Relaxed structures from a DFT study of gaseous FeBr(CO)2; name: bromodicarbonyliron

They can include metastable forms and fragments. An ion may have rearranged or come apart. Learned potentials proposed many of the starting structures.

The neutral form of FeBr(CO)2 (1 Br, 2 C, 1 Fe and 2 O atoms, quartet), relaxed in ωB97X-D3(BJ):
6
pbc="F F F"
Fe 0.316 -0.299 -0.307
Br 1.689 -1.605 -1.619
C 0.114 1.625 -0.51
O 0.046 2.739 -0.684
C -0.779 -0.993 1.146
O -1.386 -1.467 1.973

The cation of FeBr(CO)2 (1 Br, 2 C, 1 Fe and 2 O atoms, charge +1, quintet), relaxed in ωB97X-D3(BJ):
6
pbc="F F F"
Fe 0.155 -0.19 -0.161
Br 1.323 -1.628 -1.391
C 0.361 1.827 -0.815
O 0.546 2.836 -1.248
C -0.932 -1.124 1.416
O -1.452 -1.721 2.199

The anion of FeBr(CO)2 (1 Br, 2 C, 1 Fe and 2 O atoms, charge -1, triplet), relaxed in ωB97X-D3(BJ):
6
pbc="F F F"
Fe 0.42 -0.4 -0.401
Br 1.843 -1.754 -1.764
C 0.069 1.371 -0.383
O -0.225 2.493 -0.29
C -0.685 -0.784 0.974
O -1.421 -0.927 1.864
